Relaxed point defects in Hf12ZrN7 (R-3)

Each is one defect in a periodic cell, named by the atoms that it adds and removes. Nearby atoms may have rearranged, and its site needn't be the most stable one. Unless it was free, the lattice is the bulk crystal's, which may come from another functional.

O in place of one N atom (Hf48N27OZr4), relaxed in r2SCAN:
80
Lattice="5.7614 9.979 0 -11.5228 0 0 23.0456 13.3054 10.526" pbc="T T T"
Hf -3.083 0.782 0.032
Hf -6.155 1.585 0.02
Hf -9.294 2.27 0.031
Hf -4.045 3.862 0.02
Hf -7.076 4.545 0.011
Hf -4.901 6.917 0.04
Zr 5.765 9.978 0.004
N -4.418 2.052 1.301
N -7.533 2.804 1.304
N -5.328 5.127 1.302
N 0.006 6.65 1.316
N 5.326 8.181 1.332
N 7.543 10.492 1.326
N 4.428 11.263 1.333
Zr 5.766 3.332 2.633
Hf 4.888 6.391 2.604
Hf 7.08 8.76 2.632
Hf 4.056 9.451 2.611
Hf 9.308 11.015 2.604
Hf 6.169 11.72 2.612
Hf 3.092 12.536 2.593
Hf 2.672 4.097 2.663
Hf -0.395 4.909 2.653
Hf -3.543 5.613 2.662
Hf 1.718 7.177 2.652
Hf -1.305 7.868 2.653
Hf 0.875 10.244 2.666
N 1.339 5.371 3.938
N -1.776 6.139 3.94
N 0.447 8.456 3.935
N 5.75 9.991 3.949
N 11.102 11.513 3.961
N 13.301 13.831 3.966
N 10.183 14.572 3.96
Hf 10.651 9.717 5.228
Hf 12.845 12.096 5.244
Hf 9.819 12.775 5.241
Hf 15.064 14.364 5.23
Hf 8.852 15.852 5.226
Zr 11.522 6.66 5.265
Hf 8.432 7.442 5.285
Hf 5.356 8.205 5.258
Hf 2.228 8.931 5.302
Hf 7.499 10.548 5.253
Hf 4.457 11.193 5.292
Hf 6.625 13.569 5.301
Hf 11.921 15.087 5.256
O 7.094 8.75 6.594
N 3.999 9.459 6.567
N 6.197 11.776 6.574
N 11.528 13.301 6.575
N 16.84 14.842 6.596
N 19.066 17.148 6.592
N 15.944 17.919 6.584
Hf 14.196 10.751 7.932
Hf 11.12 11.555 7.919
Hf 7.976 12.266 7.926
Hf 16.408 13.05 7.865
Hf 13.235 13.819 7.92
Hf 10.213 14.518 7.914
Hf 18.594 15.416 7.871
Hf 15.561 16.124 7.873
Hf 12.407 16.866 7.928
Hf 20.85 17.669 7.852
Hf 17.688 18.382 7.869
Hf 14.652 19.204 7.884
Zr 23.018 19.988 7.924
N 12.857 12.02 9.202
N 9.748 12.791 9.199
N 11.966 15.094 9.201
N 17.294 16.633 9.209
N 22.63 18.155 9.213
N 24.821 20.476 9.215
N 21.706 21.234 9.229
Hf 22.19 16.367 10.484
Hf 24.366 18.74 10.503
Hf 21.337 19.412 10.51
Hf 26.584 21.012 10.494
Hf 23.449 21.704 10.511
Hf 20.374 22.489 10.497

One interstitial He atom (HeHf48N28Zr4), relaxed in r2SCAN with the lattice free:
81
Lattice="-5.7661 9.9987 0.0023 -11.5385 -0.0036 0.0217 23.0616 13.3324 10.4759" pbc="T T T"
Zr 0 0.008 0.002
Hf -6.153 1.585 0.022
Hf -4.048 3.872 0.017
Hf -7.078 4.553 0.028
Hf -4.908 6.941 0.032
Hf -3.076 0.789 0.054
Hf -9.301 2.278 0.052
N -4.415 2.061 1.305
N -7.535 2.812 1.307
N -5.33 5.147 1.298
N -0.002 6.672 1.314
N -6.207 8.201 1.328
N -3.975 10.516 1.329
N -7.091 11.295 1.348
Zr -5.753 3.346 2.624
Hf -6.644 6.41 2.607
Hf 1.709 7.212 2.647
Hf -1.304 7.916 2.645
Hf -4.463 8.785 2.617
Hf -7.476 9.472 2.62
Hf -2.213 11.058 2.61
Hf -5.339 11.738 2.613
Hf -8.426 12.577 2.602
Hf 2.671 4.11 2.668
Hf -0.42 4.944 2.653
Hf -3.555 5.641 2.652
Hf 0.895 10.281 2.67
N 1.329 5.417 3.912
N -1.808 6.191 3.918
N 0.446 8.484 3.936
N 5.736 10.01 3.934
N -0.395 11.555 3.939
N 1.788 13.874 3.942
N -1.315 14.626 3.935
Hf -0.878 9.758 5.228
Hf 7.454 10.409 5.242
Hf 1.354 12.12 5.222
Hf -1.637 12.829 5.201
Hf 6.502 13.669 5.237
Hf 3.54 14.421 5.198
Hf 0.407 15.099 5.23
Hf -2.7 15.852 5.228
Zr -0.017 6.693 5.254
Hf 8.444 7.464 5.282
Hf 5.356 8.225 5.263
Hf 2.213 8.95 5.302
Hf 4.446 11.208 5.296
He 8.159 12.308 5.681
N 6.216 11.805 6.536
N 7.09 8.708 6.575
N 3.986 9.456 6.55
N 0.034 13.344 6.553
N 5.302 14.88 6.583
N 7.541 17.185 6.564
N 4.429 17.968 6.574
Hf 7.071 15.454 7.845
Hf 9.31 17.705 7.83
Hf 14.199 10.771 7.9
Hf 11.09 11.607 7.871
Hf 4.847 13.064 7.85
Hf 13.231 13.857 7.898
Hf 10.197 14.54 7.875
Hf 4.047 16.155 7.855
Hf 12.409 16.933 7.895
Hf 6.162 18.416 7.853
Hf 3.084 19.225 7.854
Zr 11.517 19.994 7.871
Hf 7.928 12.3 8.031
N 12.843 12.042 9.156
N 9.753 12.816 9.193
N 11.967 15.136 9.161
N 5.761 16.67 9.191
N 11.094 18.19 9.2
N 13.299 20.509 9.203
N 10.176 21.277 9.192
Hf 10.681 16.397 10.465
Hf 12.841 18.788 10.478
Hf 9.814 19.469 10.466
Hf 15.064 21.055 10.475
Hf 11.905 21.756 10.479
Hf 8.837 22.542 10.465

One interstitial Mg atom (Hf48MgN28Zr4), relaxed in r2SCAN with the lattice free:
81
Lattice="5.7877 -9.9976 -0.0137 5.8331 10.0239 0.0098 -0.0642 -26.6834 10.5408" pbc="T T T"
Zr 11.571 -0.007 0.006
Hf 7.578 3.9 0.014
Hf 6.605 6.9 0.02
Hf 2.939 -1.037 0.056
Hf 8.546 0.795 0.071
Hf 5.58 1.66 0.15
Hf 2.095 2.313 0.211
N 5.275 -11.845 1.315
N 4.438 -8.724 1.336
N 5.797 -3.324 1.286
N 4.033 2.803 1.326
N 6.236 5.135 1.297
N 7.535 -9.534 1.361
N 7.248 2.112 1.357
Zr 5.783 -16.657 2.632
Hf 4.858 -13.637 2.567
Hf 7.039 -11.289 2.6
Hf 4.052 -10.548 2.614
Hf 9.377 -9.003 2.574
Hf 6.163 -8.277 2.623
Hf 3.13 -7.415 2.621
Hf 5.387 -5.083 2.625
Hf 7.509 -2.816 2.627
Hf 8.489 -5.902 2.665
Hf 2.218 -4.353 2.662
Hf 4.507 -2.12 2.65
Hf 6.733 0.285 2.692
N 5.349 -18.483 3.941
N 4.408 -15.408 3.945
N 5.803 -10.047 3.949
N 7.141 -4.623 3.912
N 4.013 -3.85 3.924
N 6.276 -1.521 3.913
N 7.559 -16.12 3.956
Hf 4.93 -20.279 5.189
Hf 7.092 -17.873 5.236
Hf 4.034 -17.235 5.198
Hf 6.143 -14.925 5.223
Hf 3.055 -14.149 5.203
Hf 4.436 -8.836 5.246
Zr 5.833 -3.323 5.227
Hf 9.317 -15.578 5.257
Hf 8.524 -12.524 5.289
Hf 5.404 -11.788 5.289
Hf 2.235 -11.09 5.287
Hf 7.533 -9.503 5.268
Hf 6.668 -6.404 5.267
N 5.328 -25.149 6.535
N 4.472 -21.987 6.531
N 5.663 -16.688 6.547
N 6.276 -8.257 6.483
N 7.571 -22.86 6.574
N 7.147 -11.305 6.557
N 4.008 -10.568 6.554
Hf 4.964 -27.112 7.668
Hf 4.13 -23.711 7.742
Hf 9.347 -22.322 7.836
Hf 6.214 -21.591 7.844
Hf 3.082 -20.759 7.847
Hf 7.051 -24.602 7.868
Hf 8.451 -19.24 7.899
Hf 5.296 -18.422 7.915
Hf 2.183 -17.754 7.934
Hf 7.314 -16.214 7.873
Hf 4.396 -15.454 7.93
Zr 5.795 -10.042 7.881
Hf 6.73 -13.092 7.964
N 5.313 -31.842 9.188
N 7.514 -29.493 9.225
N 4.357 -28.803 9.209
Mg 3.579 -25.698 9.216
N 5.811 -23.321 9.212
N 7.033 -18.024 9.203
N 3.941 -17.188 9.216
N 6.17 -14.878 9.217
Hf 4.852 -33.618 10.496
Hf 7.041 -31.215 10.49
Hf 4.021 -30.61 10.486
Hf 9.255 -28.939 10.506
Hf 6.069 -28.228 10.471
Hf 4.397 -22.173 10.531

One interstitial B atom (BHf48N28Zr4), relaxed in r2SCAN with the lattice free:
81
Lattice="5.7903 -9.9804 0.0014 5.782 9.9756 0.0121 -23.138 13.3193 10.5112" pbc="T T T"
Zr 11.549 -0.002 0.016
Hf 8.466 0.779 0.033
Hf 5.383 1.575 0.041
Hf 2.227 2.251 0.02
Hf 7.486 3.863 0.015
Hf 4.46 4.538 0.022
Hf 6.633 6.914 0.045
N -0.46 -1.799 1.333
N 1.764 0.518 1.331
N -1.356 1.283 1.325
N 7.117 2.053 1.304
N 3.983 2.795 1.294
N 6.211 5.12 1.313
N 0.011 6.653 1.317
Hf -0.896 -3.596 2.581
Hf 1.301 -1.22 2.599
Hf -1.726 -0.512 2.611
Hf 3.548 1.024 2.599
Hf 0.373 1.749 2.624
Hf -2.707 2.568 2.554
Zr 5.759 3.321 2.629
Hf -1.307 7.884 2.646
Hf 2.682 4.092 2.67
Hf -0.403 4.906 2.652
Hf -3.566 5.63 2.652
Hf 1.714 7.175 2.658
Hf 0.872 10.251 2.677
N 0.004 -0.026 3.94
N -6.249 1.517 3.94
N -4.028 3.862 3.945
N -7.144 4.598 3.949
N 1.334 5.366 3.931
N -1.788 6.157 3.921
N 0.449 8.451 3.935
Hf -6.63 -0.261 5.224
Hf -4.485 2.145 5.23
Hf -7.517 2.787 5.237
Hf -2.22 4.38 5.219
Hf -5.419 5.09 5.217
Hf -8.482 5.865 5.216
Zr 0.002 6.652 5.258
Hf -3.083 7.446 5.3
Hf -6.167 8.215 5.288
Hf -9.329 8.9 5.285
Hf -4.069 10.511 5.276
Hf -7.086 11.204 5.303
Hf -4.895 13.574 5.284
N -5.794 3.337 6.569
N -11.987 4.868 6.605
N -9.786 7.176 6.578
N -12.904 7.949 6.572
N -4.429 8.705 6.562
N -7.566 9.45 6.561
N -5.343 11.787 6.584
B -8.462 12.542 6.574
Hf -12.431 3.055 7.834
Hf -10.231 5.453 7.868
Hf -13.268 6.169 7.859
Hf -7.992 7.669 7.852
Hf -11.169 8.397 7.864
Hf -14.251 9.214 7.854
Zr -17.34 9.965 7.884
Hf -8.855 10.757 7.939
Hf -12.001 11.57 7.92
Hf -15.115 12.265 7.919
Hf -9.874 13.803 7.914
Hf -12.904 14.536 7.909
Hf -10.681 16.89 7.925
N -17.789 8.18 9.209
N -15.574 10.507 9.217
N -18.701 11.252 9.213
N -10.243 12.014 9.193
N -13.363 12.793 9.199
N -11.136 15.117 9.197
N -17.362 16.625 9.202
Hf -18.227 6.395 10.473
Hf -16.037 8.764 10.49
Hf -19.066 9.441 10.509
Hf -13.798 11.028 10.489
Hf -16.957 11.73 10.491
Hf -20.051 12.517 10.506

One interstitial F atom (FHf48N28Zr4), relaxed in r2SCAN with the lattice free:
81
Lattice="5.7685 -9.9752 0.0237 5.7768 9.98 0.0108 -23.0537 13.2871 10.4559" pbc="T T T"
Hf 5.389 1.576 0.025
Hf 2.236 2.293 0.016
Hf 7.496 3.85 0.037
Hf 4.481 4.544 0.025
Hf 8.473 0.767 0.063
Hf 6.678 6.911 0.061
N -0.424 -1.804 1.32
N 1.785 0.528 1.316
N -1.329 1.278 1.326
N 7.129 2.041 1.306
N 4.004 2.809 1.302
N 6.237 5.122 1.319
N -0.009 6.639 1.316
Hf -0.843 -3.596 2.604
Hf 1.326 -1.219 2.6
Hf -1.704 -0.54 2.609
Hf 3.549 1.045 2.602
Hf 0.404 1.743 2.592
Hf -2.675 2.531 2.59
Zr 5.791 3.315 2.635
Hf 1.718 7.184 2.638
Hf -1.312 7.864 2.637
Hf 0.881 10.24 2.649
Hf 2.691 4.106 2.66
Hf -0.383 4.897 2.653
Hf -3.539 5.59 2.666
N -0.008 0.003 3.928
N -3.984 3.83 3.936
N -7.092 4.612 3.92
N 1.356 5.38 3.923
N -1.761 6.121 3.918
N 0.458 8.442 3.928
N -6.224 1.52 3.96
Hf -6.597 -0.319 5.157
Hf -4.442 2.093 5.228
Hf -7.464 2.879 5.165
Hf -2.217 4.353 5.228
Hf -5.346 5.065 5.233
Hf -8.44 5.888 5.193
Hf -4.099 10.474 5.194
Zr 0.014 6.642 5.259
Hf -3.088 7.395 5.278
Hf -6.154 8.218 5.252
Hf -9.295 8.943 5.258
Hf -7.076 11.204 5.258
Hf -4.876 13.576 5.273
N -11.969 4.851 6.548
N -12.87 7.945 6.526
N -4.376 8.745 6.538
N -7.521 9.45 6.535
N -5.252 11.762 6.541
F -8.088 0.983 6.629
N -5.797 3.274 6.565
N -9.748 7.181 6.553
Hf -12.384 3.06 7.824
Hf -10.196 5.437 7.828
Hf -13.223 6.123 7.836
Hf -7.974 7.695 7.825
Hf -11.125 8.406 7.844
Hf -14.228 9.05 7.918
Zr -5.753 9.971 7.869
Hf -8.804 10.75 7.906
Hf -11.829 11.526 7.922
Hf -9.807 13.828 7.854
Hf -12.843 14.51 7.873
Hf -10.652 16.88 7.859
Hf -15.156 12.36 7.98
N -15.489 10.476 9.13
N -13.267 12.717 9.122
N -11.063 15.097 9.146
N -17.735 8.16 9.161
N -18.613 11.253 9.173
N -10.151 12.024 9.164
N -17.257 16.599 9.153
Hf -18.154 6.367 10.423
Hf -18.99 9.437 10.441
Hf -19.964 12.518 10.417
Hf -15.979 8.738 10.459
Hf -13.739 10.987 10.472
Hf -16.871 11.7 10.453
Zr -11.506 13.298 10.483

One interstitial P atom (Hf48N28PZr4), relaxed in r2SCAN with the lattice free:
81
Lattice="5.7542 -10.0095 0.01 5.8178 10.0464 -0.0115 -0.0861 -26.7526 10.5805" pbc="T T T"
Zr 5.775 -9.987 0.022
Hf 9.332 -2.259 0.006
Hf 6.151 -1.572 0.012
Hf 8.5 0.822 0.04
Hf 2.246 2.308 0.02
Hf 7.512 3.892 -0.004
Hf 4.491 4.578 0.023
Hf 6.668 6.978 0.013
N 5.33 -11.805 1.344
N 7.553 -9.473 1.337
N 4.431 -8.711 1.344
N 5.776 -3.354 1.325
N 7.149 2.09 1.29
N 4.035 2.832 1.285
N 6.258 5.182 1.278
Hf 4.874 -13.611 2.601
Hf 7.087 -11.216 2.637
Hf 4.035 -10.536 2.602
Hf 9.344 -8.943 2.568
Hf 6.177 -8.264 2.624
Hf 3.084 -7.451 2.593
Hf 4.455 -2.129 2.649
Hf 6.699 0.273 2.641
Zr 5.822 3.374 2.604
Hf 8.472 -5.888 2.675
Hf 5.378 -5.094 2.666
Hf 2.216 -4.392 2.671
Hf 7.508 -2.829 2.65
N 4.418 -15.364 3.944
N 5.686 -10.016 3.944
N 7.117 -4.63 3.938
N 3.999 -3.867 3.933
N 6.266 -1.558 3.901
N 5.324 -18.493 3.965
N 7.525 -16.165 3.964
Hf 4.926 -20.39 5.167
Hf 7.091 -17.903 5.248
Hf 4.092 -17.142 5.206
Hf 9.292 -15.637 5.241
Hf 3.047 -14.159 5.249
Hf 6.161 -14.922 5.256
Hf 8.414 -12.61 5.288
Hf 5.323 -11.782 5.301
Hf 2.197 -11.11 5.321
Hf 7.366 -9.541 5.289
Hf 4.386 -8.804 5.307
Hf 6.611 -6.408 5.316
Zr 5.777 -3.352 5.263
N 5.266 -25.205 6.616
N 7.495 -22.877 6.62
N 4.358 -22.151 6.638
P 3.508 -19.027 6.614
N 5.76 -16.682 6.602
N 7.07 -11.321 6.606
N 3.953 -10.554 6.593
N 6.162 -8.213 6.595
Hf 4.79 -26.997 7.907
Hf 7.02 -24.603 7.903
Hf 3.999 -23.953 7.914
Hf 9.259 -22.334 7.906
Hf 6.127 -21.655 7.901
Hf 2.956 -20.95 7.948
Zr 11.453 -20.037 7.945
Hf 7.476 -16.141 7.94
Hf 8.401 -19.266 7.976
Hf 5.388 -18.381 8.017
Hf 4.433 -15.449 7.959
Hf 6.577 -13.111 7.952
Hf 2.081 -17.734 8.074
N 5.707 -23.39 9.247
N 3.949 -17.205 9.246
N 6.186 -14.887 9.244
N 5.227 -31.888 9.285
N 7.444 -29.554 9.297
N 4.337 -28.794 9.282
N 7.117 -17.959 9.261
Hf 3.015 -27.518 10.548
Hf 4.803 -33.684 10.555
Hf 6.987 -31.307 10.564
Hf 3.965 -30.611 10.567
Hf 5.33 -25.148 10.574

One interstitial Be atom (BeHf48N28Zr4), relaxed in r2SCAN with the lattice free:
81
Lattice="5.755 -9.998 0.0055 5.801 10.0246 -0.0149 -0.0697 -26.7077 10.5685" pbc="T T T"
Zr 5.747 -9.97 0.008
Hf 8.445 0.82 0.017
Hf 2.209 2.316 0.018
Hf 7.477 3.899 -0.008
Hf 4.453 4.581 0.013
Hf 6.637 6.982 0.014
N 5.302 -11.781 1.332
N 7.521 -9.446 1.33
N 4.394 -8.699 1.33
N 5.753 -3.335 1.308
N 7.103 2.085 1.281
N 3.989 2.842 1.284
N 6.213 5.183 1.268
Hf 4.859 -13.576 2.599
Hf 7.058 -11.18 2.624
Hf 4.017 -10.515 2.593
Hf 9.299 -8.913 2.581
Hf 6.136 -8.234 2.609
Hf 3.052 -7.425 2.577
Hf 5.354 -5.072 2.649
Hf 7.477 -2.804 2.638
Hf 4.428 -2.108 2.631
Hf 6.638 0.285 2.639
Zr 5.781 3.381 2.597
Hf 8.447 -5.861 2.665
Hf 2.193 -4.37 2.658
N 5.306 -18.453 3.946
N 4.399 -15.344 3.949
N 5.679 -9.982 3.94
N 7.088 -4.61 3.927
N 3.967 -3.843 3.919
N 6.216 -1.53 3.892
N 7.508 -16.133 3.96
Hf 4.862 -20.317 5.19
Hf 7.053 -17.873 5.236
Hf 4.069 -17.156 5.211
Hf 9.278 -15.607 5.221
Hf 6.131 -14.897 5.246
Hf 3.038 -14.119 5.242
Zr 5.747 -3.325 5.246
Hf 8.395 -12.556 5.279
Hf 5.303 -11.741 5.282
Hf 2.166 -11.068 5.313
Hf 7.389 -9.489 5.292
Hf 4.38 -8.775 5.298
Hf 6.609 -6.39 5.307
N 5.259 -25.148 6.596
N 7.479 -22.826 6.61
N 4.341 -22.102 6.624
Be 3.497 -18.982 6.59
N 5.75 -16.655 6.588
N 7.04 -11.303 6.581
N 3.93 -10.521 6.575
N 6.142 -8.188 6.571
Hf 4.791 -26.941 7.889
Hf 6.996 -24.552 7.89
Hf 3.978 -23.914 7.892
Hf 9.238 -22.289 7.891
Hf 6.088 -21.606 7.877
Hf 2.959 -20.858 7.888
Zr 11.451 -20.001 7.917
Hf 7.453 -16.127 7.934
Hf 4.406 -15.448 7.933
Hf 6.557 -13.088 7.938
Hf 8.384 -19.23 7.963
Hf 5.333 -18.376 7.972
Hf 2.098 -17.735 8.012
N 5.682 -23.326 9.228
N 7.077 -17.936 9.232
N 3.925 -17.178 9.228
N 6.148 -14.865 9.218
N 5.226 -31.83 9.262
N 7.441 -29.503 9.271
N 4.331 -28.738 9.26
Hf 4.785 -33.629 10.527
Hf 6.977 -31.253 10.533
Hf 3.959 -30.553 10.54
Hf 9.23 -28.965 10.534
Hf 3.014 -27.454 10.535
Hf 6.061 -28.271 10.551
Hf 5.298 -25.089 10.556

One interstitial S atom (Hf48N28SZr4), relaxed in r2SCAN with the lattice free:
81
Lattice="11.5645 -0.0352 -0.0268 5.7517 9.993 -0.0063 23.0639 13.2845 10.513" pbc="T T T"
Hf 8.513 0.748 0.035
Hf 5.423 1.524 0.029
Hf 10.776 3.016 -0.004
Hf 7.52 3.833 0.026
Hf 12.909 5.416 -0.015
Hf 9.863 6.073 -0.008
Hf 6.698 6.896 0.042
Hf 8.901 9.145 -0.001
Zr 5.792 9.961 0.034
Hf 2.275 2.178 0.056
Hf 4.458 4.539 0.051
N 7.183 1.994 1.299
N 4.024 2.778 1.309
N 6.218 5.104 1.321
N 14.677 5.836 1.291
N 11.592 6.622 1.315
N 16.923 8.15 1.318
N 19.145 10.42 1.337
N 16.024 11.227 1.325
Hf 14.134 4.051 2.514
Hf 16.455 6.381 2.474
Hf 13.302 7.099 2.641
Hf 18.666 8.708 2.637
Hf 15.644 9.442 2.624
Hf 20.926 10.949 2.598
Hf 17.761 11.655 2.626
Hf 14.682 12.494 2.603
Zr 11.638 13.2 2.601
Hf 11.142 4.884 2.662
Hf 8.022 5.571 2.687
Hf 10.247 7.826 2.65
Hf 12.457 10.181 2.661
N 12.891 5.319 3.935
N 9.779 6.103 3.949
N 12.026 8.406 3.938
N 17.339 9.916 3.971
N 22.718 11.409 3.953
N 24.922 13.741 3.95
S 21.731 14.531 4.019
Hf 22.276 9.614 5.202
Hf 26.679 14.296 5.203
Zr 28.847 16.576 5.249
Hf 20.014 7.385 5.28
Hf 16.929 8.171 5.321
Hf 13.799 8.872 5.308
Hf 19.025 10.483 5.3
Hf 16.014 11.137 5.303
Hf 24.452 12.011 5.252
Hf 18.159 13.541 5.323
Hf 21.402 12.538 5.377
Hf 23.684 14.99 5.386
Hf 20.283 15.857 5.42
N 18.671 8.674 6.576
N 15.54 9.411 6.597
N 17.736 11.736 6.594
N 23.147 13.221 6.63
N 28.395 14.772 6.601
N 30.592 17.127 6.632
N 27.518 17.869 6.582
Hf 26.173 19.179 7.81
Hf 19.539 12.261 7.941
Hf 27.991 12.97 7.864
Hf 21.804 14.487 7.949
Hf 30.155 15.338 7.894
Hf 27.133 16.076 7.865
Hf 32.428 17.596 7.881
Hf 29.242 18.324 7.883
Zr 34.634 19.892 7.885
Hf 25.796 10.672 7.953
Hf 22.706 11.493 7.956
Hf 24.838 13.753 7.973
Hf 23.989 16.863 7.956
N 24.446 11.947 9.228
N 21.324 12.744 9.232
N 23.55 15.053 9.231
N 28.834 16.587 9.213
N 34.218 18.078 9.22
N 36.417 20.427 9.21
N 33.298 21.163 9.215
Hf 38.185 20.926 10.478
Hf 35.024 21.659 10.478

One interstitial H atom (HHf48N28Zr4), relaxed in r2SCAN with the lattice free:
81
Lattice="11.5281 -0.0107 0.0079 5.7549 9.9824 -0.0073 -23.0615 13.3264 10.4943" pbc="T T T"
Hf 8.424 0.785 0.029
Hf 5.35 1.581 0.012
Hf 2.201 2.276 0.022
Hf 7.447 3.866 0.01
Hf 4.423 4.548 0.01
Hf 6.597 6.924 0.014
N 7.088 2.059 1.287
N 3.956 2.805 1.283
N 6.171 5.131 1.295
N 11.51 6.657 1.309
N 5.294 8.195 1.317
N 7.514 10.503 1.319
N 4.397 11.273 1.304
Zr 5.724 3.329 2.612
Hf -0.44 4.917 2.643
Hf -3.578 5.643 2.635
Hf 4.85 6.398 2.575
Hf 1.683 7.184 2.638
Hf -1.334 7.886 2.639
Hf 7.048 8.767 2.592
Hf 4.03 9.476 2.599
Hf 0.846 10.269 2.645
Hf 9.287 11.022 2.58
Hf 6.126 11.727 2.601
Hf 3.05 12.544 2.574
Hf 2.644 4.104 2.653
N 1.308 5.37 3.916
N -1.807 6.148 3.929
N 0.427 8.464 3.914
N -5.77 9.979 3.941
N -0.472 11.523 3.938
N 1.681 13.909 3.918
N -1.378 14.597 3.931
H 3.18 12.448 4.632
Zr -0.016 6.662 5.249
Hf -0.878 9.728 5.212
Hf 1.274 12.102 5.213
Hf -1.748 12.79 5.218
Hf 3.519 14.37 5.199
Hf 0.345 15.07 5.215
Hf -2.715 15.865 5.195
Hf -3.094 7.455 5.287
Hf -6.174 8.232 5.267
Hf -9.324 8.953 5.274
Hf -4.07 10.519 5.265
Hf -7.105 11.207 5.262
Hf -4.94 13.585 5.274
N -4.437 8.712 6.547
N -7.54 9.462 6.544
N -5.339 11.775 6.544
N -0.026 13.324 6.547
N -6.228 14.859 6.564
N -4.008 17.163 6.56
N -7.125 17.942 6.564
Hf -6.651 13.053 7.828
Hf -4.47 15.431 7.842
Hf -7.494 16.123 7.839
Hf -2.236 17.68 7.827
Hf -5.384 18.392 7.84
Hf -8.46 19.208 7.834
Zr -5.777 9.989 7.875
Hf -8.872 10.767 7.893
Hf -11.945 11.586 7.876
Hf -15.094 12.292 7.896
Hf -9.837 13.846 7.874
Hf -12.862 14.544 7.882
Hf -10.673 16.918 7.9
N -10.209 12.041 9.161
N -13.326 12.808 9.164
N -11.108 15.12 9.162
N -5.792 16.645 9.177
N -11.991 18.18 9.189
N -9.777 20.505 9.191
N -12.898 21.258 9.182
Hf -14.237 22.523 10.448
Zr -11.551 13.322 10.492
Hf -12.415 16.387 10.46
Hf -10.242 18.764 10.474
Hf -13.267 19.451 10.471
Hf -8.01 21.031 10.453
Hf -11.162 21.725 10.464

One interstitial Cl atom (ClHf48N28Zr4), relaxed in r2SCAN with the lattice free:
81
Lattice="-5.7474 10.0153 -0.0347 -11.5394 -0.0256 -0.0039 -23.0457 13.2854 10.5041" pbc="T T T"
Zr -11.529 0.029 0.036
Hf -3.013 0.9 0.048
Hf -9.321 2.336 0.046
Hf -12.375 3.121 -0.006
Hf -4.025 3.928 0.013
Hf -7.094 4.585 0.017
Hf -10.192 5.483 -0.01
Hf -4.917 6.985 0.031
Hf -8.022 7.828 0.004
Hf -11.158 8.444 -0.018
Hf -14.185 9.242 -0.033
Hf -6.156 1.581 0.057
N -4.431 2.09 1.332
N -7.522 2.808 1.327
N -5.318 5.233 1.282
N -11.542 6.694 1.312
N -17.751 8.244 1.322
N -12.394 9.771 1.292
N -15.514 10.549 1.315
N -18.589 11.352 1.325
Hf -10.482 10.116 2.427
Hf -13.776 11.027 2.484
Zr -17.256 3.519 2.555
Hf -18.178 6.45 2.61
Hf -12.785 7.964 2.645
Hf -16.011 8.799 2.619
Hf -18.975 9.544 2.621
Hf -16.877 11.787 2.631
Hf -19.955 12.623 2.584
Hf -8.834 4.129 2.693
Hf -11.912 4.948 2.657
Hf -15.056 5.689 2.664
Hf -9.798 7.17 2.659
N -13.301 6.203 3.938
N -11.063 8.515 3.944
Cl -23.363 11.518 3.949
N -21.255 13.909 3.935
N -24.366 14.64 3.947
N -10.186 5.381 3.954
N -17.255 10.029 3.97
Hf -19.48 14.449 5.193
Hf -22.638 15.09 5.23
Hf -25.733 15.881 5.195
Zr -28.789 16.651 5.238
Hf -14.585 7.487 5.313
Hf -17.657 8.26 5.295
Hf -20.815 8.909 5.303
Hf -15.527 10.544 5.313
Hf -18.596 11.188 5.299
Hf -16.418 13.599 5.281
Hf -23.913 9.652 5.45
Hf -21.52 12.204 5.414
Hf -24.869 12.917 5.392
N -15.93 8.711 6.591
N -19.035 9.439 6.587
N -16.869 11.792 6.572
N -23.037 13.394 6.615
N -29.255 14.848 6.572
N -27.004 17.154 6.586
N -30.136 17.885 6.61
Hf -29.73 13.028 7.804
Hf -20.403 10.742 7.937
Hf -23.463 11.592 7.929
Hf -26.618 12.304 7.947
Hf -21.317 13.859 7.949
Hf -27.507 15.403 7.856
Hf -30.507 16.116 7.869
Hf -22.142 16.95 7.943
Hf -25.238 17.693 7.851
Hf -28.378 18.389 7.88
Hf -31.469 19.23 7.881
Zr -34.558 19.98 7.873
Hf -24.339 14.577 7.96
N -21.713 12.044 9.235
N -24.826 12.819 9.227
N -22.574 15.146 9.213
N -28.801 16.625 9.201
N -34.991 18.191 9.202
N -32.783 20.539 9.21
N -35.921 21.25 9.194
Hf -36.283 19.432 10.467
